Relaxed structures: Fd-3m Si(100) on Fd-3m Ge(100)

1 cell of Si(100) on 1 of Ge(100), with [011] along [011]; the film is strained by +4.2% and +4.2% in the plane and −3.6% along its normal. The learned potential PET-MAD placed the film on the substrate, for up to three pairs of terminations. DFT then relaxed up to 6 Å on each side of the interface, with the rest of the substrate held and the rest of the film rigid, and the same atoms of each slab alone.

The interface (Ge16H4Si17), relaxed in r2SCAN+rVV10:
37
Lattice="4.0008 0 0 0 4.0008 0 0 0 60.48" pbc="T T F"
H 1.194 2.016 7.389
H 2.812 2.007 7.394
Ge 0.005 2.009 8.334
Ge 0.003 0.008 9.711
Ge 2.004 0.005 11.12
Ge 2.001 2.005 12.541
Ge 0 2 13.958
Ge 0 0 15.372
Ge 2 0 16.787
Ge 2 2 18.201
Ge 0 2 19.616
Ge 0 0 21.03
Ge 2 0 22.445
Ge 2 2 23.859
Ge 4 1.998 25.276
Ge 3.997 3.998 26.691
Ge 1.995 3.996 28.104
Ge 1.993 1.995 29.523
Si 3.993 1.993 30.887
Si 3.992 3.993 32.203
Si 1.992 3.991 33.526
Si 1.991 1.99 34.848
Si 3.991 1.99 36.174
Si 3.991 3.991 37.483
Si 1.991 3.991 38.792
Si 1.991 1.99 40.101
Si 3.991 1.99 41.409
Si 3.991 3.991 42.718
Si 1.991 3.991 44.027
Si 1.991 1.99 45.335
Si 3.991 1.99 46.644
Si 3.999 3.991 47.95
Si 2.001 0.012 49.261
Si 2.002 2.014 50.575
Si 4 1.714 51.825
H 0 0.254 52.101
H 3.998 2.343 53.17

The strained slab of Fd-3m Si(100) alone (H2Si17), relaxed in r2SCAN+rVV10:
19
Lattice="4.0008 0 0 0 4.0008 0 0 0 35.84" pbc="T T F"
Si 3.471 1.99 6.785
Si 0 3.991 7.992
Si 1.986 3.987 9.335
Si 1.986 1.986 10.657
Si 3.988 1.982 11.985
Si 3.988 3.983 13.293
Si 1.987 3.983 14.602
Si 1.987 1.982 15.911
Si 3.988 1.982 17.22
Si 3.988 3.983 18.529
Si 1.987 3.983 19.837
Si 1.987 1.982 21.146
Si 3.988 1.982 22.455
Si 3.995 3.983 23.76
Si 1.997 0.004 25.072
Si 1.998 2.006 26.386
Si 3.996 1.706 27.636
H 3.998 0.246 27.912
H 3.994 2.334 28.981
